Relaxed structures: P63/mmc BaAgSb(0001) on P63/mmc WSe2(0001)

4 cells of BaAgSb(0001) on 9 of WSe2(0001), with [2-1-10] along [11-20]; the film is strained by +2.2% and +2.2% in the plane and −1.7% along its normal. The learned potential PET-MAD placed the film on the substrate, for up to three pairs of terminations. DFT then relaxed up to 6 Å on each side of the interface, with the rest of the substrate held and the rest of the film rigid, and the same atoms of each slab alone.

The interface (20 Ag, 20 Ba, 20 Sb, 72 Se and 36 W atoms), relaxed in r2SCAN+rVV10:
168
Lattice="9.8979 0 0 -4.949 8.5719 0 0 0 61.44" pbc="T T F"
Se 1.656 0.946 6.784
Se 4.955 0.946 6.784
Se 8.255 0.946 6.784
Se 0.006 3.803 6.784
Se 3.306 3.803 6.784
Se 6.605 3.803 6.784
Se -1.643 6.66 6.784
Se 1.656 6.66 6.784
Se 4.955 6.66 6.784
W 0.004 1.898 8.448
W 3.303 1.898 8.448
W 6.602 1.898 8.448
W -1.646 4.755 8.448
W 1.653 4.755 8.448
W 4.953 4.755 8.448
W -3.296 7.613 8.448
W 0.004 7.613 8.448
W 3.303 7.613 8.448
Se 1.654 0.945 10.108
Se 4.953 0.945 10.108
Se 8.252 0.945 10.108
Se 0.004 3.802 10.108
Se 3.303 3.802 10.108
Se 6.603 3.802 10.108
Se -1.646 6.66 10.108
Se 1.653 6.66 10.108
Se 4.953 6.66 10.108
Se 0 1.905 13.424
Se 3.299 1.905 13.424
Se 6.599 1.905 13.424
Se -1.65 4.762 13.424
Se 1.65 4.762 13.424
Se 4.949 4.762 13.424
Se -3.299 7.619 13.424
Se 0 7.619 13.424
Se 3.299 7.619 13.424
W 1.65 0.952 15.09
W 4.949 0.952 15.09
W 8.248 0.952 15.09
W 0 3.81 15.09
W 3.299 3.81 15.09
W 6.599 3.81 15.09
W -1.65 6.667 15.09
W 1.65 6.667 15.09
W 4.949 6.667 15.09
Se 0 1.905 16.757
Se 3.299 1.905 16.757
Se 6.599 1.905 16.757
Se -1.65 4.762 16.757
Se 1.65 4.762 16.757
Se 4.949 4.762 16.757
Se -3.299 7.619 16.757
Se 0 7.619 16.757
Se 3.299 7.619 16.757
Se 1.65 0.952 19.966
Se 4.949 0.952 19.966
Se 8.248 0.952 19.966
Se 0 3.81 19.966
Se 3.299 3.81 19.966
Se 6.599 3.81 19.966
Se -1.65 6.667 19.966
Se 1.65 6.667 19.966
Se 4.949 6.667 19.966
W 0 1.905 21.632
W 3.299 1.905 21.632
W 6.599 1.905 21.632
W -1.65 4.762 21.632
W 1.65 4.762 21.632
W 4.949 4.762 21.632
W -3.299 7.619 21.632
W 0 7.619 21.632
W 3.299 7.619 21.632
Se 1.65 0.952 23.298
Se 4.949 0.952 23.298
Se 8.248 0.952 23.298
Se 0 3.81 23.298
Se 3.299 3.81 23.298
Se 6.599 3.81 23.298
Se -1.65 6.667 23.298
Se 1.65 6.667 23.298
Se 4.949 6.667 23.298
Se 1.626 4.723 26.543
Se 4.946 4.724 26.544
Se -3.304 7.577 26.55
Se -0.02 7.576 26.55
Se -0.017 1.866 26.556
Se 3.286 1.872 26.562
Se 6.588 1.866 26.556
Se -1.663 4.724 26.563
Se 3.286 7.572 26.559
W 1.625 0.902 28.22
W 4.946 0.902 28.221
W 8.234 0.914 28.224
W -0.011 3.774 28.231
W 3.286 3.806 28.216
W 6.583 3.774 28.231
W -1.662 6.628 28.235
W 1.618 6.611 28.219
W 4.956 6.613 28.22
Se 3.285 1.898 29.848
Se -0.007 1.868 29.896
Se 6.578 1.868 29.898
Se -1.662 4.719 29.909
Se 1.634 4.724 29.906
Se 4.938 4.724 29.907
Se 3.286 7.542 29.859
Se -3.318 7.576 29.904
Se -0.006 7.574 29.903
Ba 8.249 0.566 32.713
Ba 3.303 0.356 32.755
Ag 3.318 3.422 34.539
Sb 0.836 1.939 34.628
Sb 5.754 1.939 34.624
Ag -1.629 3.41 34.637
Sb 3.294 6.243 34.637
Ag -4.122 7.586 34.737
Ag 0.84 7.59 34.738
Sb -1.654 6.207 34.765
Ba 0.851 4.766 36.854
Ba 5.76 4.764 36.854
Ba 3.3 0.51 36.963
Ba 8.249 0.504 36.955
Ag 0.836 1.92 39.197
Ag 5.785 1.92 39.197
Sb -1.638 3.349 39.197
Sb 3.311 3.349 39.197
Ag -1.638 6.206 39.197
Ag 3.311 6.206 39.197
Sb -4.113 7.635 39.197
Sb 0.836 7.635 39.197
Ba 3.311 0.492 41.46
Ba 8.26 0.492 41.46
Ba 0.836 4.778 41.46
Ba 5.785 4.778 41.46
Sb 0.836 1.92 43.724
Sb 5.785 1.92 43.724
Ag -1.638 3.349 43.724
Ag 3.311 3.349 43.724
Sb -1.638 6.206 43.724
Sb 3.311 6.206 43.724
Ag -4.113 7.635 43.724
Ag 0.836 7.635 43.724
Ba 3.311 0.492 45.987
Ba 8.26 0.492 45.987
Ba 0.836 4.778 45.987
Ba 5.785 4.778 45.987
Ag 0.836 1.92 48.251
Ag 5.785 1.92 48.251
Sb -1.638 3.349 48.251
Sb 3.311 3.349 48.251
Ag -1.638 6.206 48.251
Ag 3.311 6.206 48.251
Sb -4.113 7.635 48.251
Sb 0.836 7.635 48.251
Ba 0.834 4.799 50.486
Ba 5.783 4.799 50.486
Ba 3.31 0.463 50.564
Ba 8.259 0.463 50.564
Ag -1.637 3.285 52.625
Ag 3.312 3.285 52.625
Sb 0.838 1.933 52.704
Sb 5.787 1.933 52.704
Sb -1.64 6.2 52.914
Sb 3.309 6.2 52.914
Ag -4.116 7.715 52.864
Ag 0.833 7.715 52.864
Ba 0.833 4.651 54.65
Ba 5.782 4.651 54.65

The strained slab of P63/mmc BaAgSb(0001) alone (20 Ag, 20 Ba and 20 Sb atoms), relaxed in r2SCAN+rVV10:
60
Lattice="9.8979 0 0 -4.949 8.5719 0 0 0 35.84" pbc="T T F"
Ba 3.303 0.363 7.019
Ba 8.252 0.362 7.019
Sb 0.823 1.915 8.72
Sb 5.772 1.915 8.721
Ag -1.646 3.399 8.774
Ag 3.302 3.398 8.775
Sb -1.652 6.2 8.949
Sb 3.297 6.199 8.951
Ag -4.123 7.575 9.003
Ag 0.826 7.575 9.003
Ba 0.826 4.737 11.073
Ba 5.775 4.738 11.073
Ba 3.302 0.494 11.178
Ba 8.251 0.494 11.178
Ag 0.83 1.905 13.392
Ag 5.779 1.905 13.392
Sb -1.644 3.334 13.392
Sb 3.305 3.334 13.392
Ag -1.644 6.191 13.392
Ag 3.304 6.191 13.392
Sb -4.119 7.62 13.392
Sb 0.83 7.62 13.392
Ba 3.304 0.477 15.655
Ba 8.254 0.477 15.655
Ba 0.83 4.763 15.655
Ba 5.779 4.763 15.655
Sb 0.83 1.905 17.919
Sb 5.779 1.905 17.919
Ag -1.644 3.334 17.919
Ag 3.305 3.334 17.919
Sb -1.644 6.191 17.919
Sb 3.304 6.191 17.919
Ag -4.119 7.62 17.919
Ag 0.83 7.62 17.919
Ba 3.304 0.477 20.183
Ba 8.254 0.477 20.183
Ba 0.83 4.763 20.183
Ba 5.779 4.763 20.183
Ag 0.83 1.905 22.446
Ag 5.779 1.905 22.446
Sb -1.644 3.334 22.446
Sb 3.305 3.334 22.446
Ag -1.644 6.191 22.446
Ag 3.304 6.191 22.446
Sb -4.119 7.62 22.446
Sb 0.83 7.62 22.446
Ba 0.828 4.784 24.681
Ba 5.777 4.784 24.681
Ba 3.304 0.448 24.759
Ba 8.253 0.448 24.759
Ag -1.643 3.27 26.82
Ag 3.306 3.27 26.82
Sb 0.832 1.918 26.899
Sb 5.781 1.918 26.899
Sb -1.646 6.185 27.11
Sb 3.303 6.185 27.11
Ag -4.123 7.701 27.059
Ag 0.826 7.701 27.059
Ba 0.827 4.636 28.845
Ba 5.776 4.636 28.845
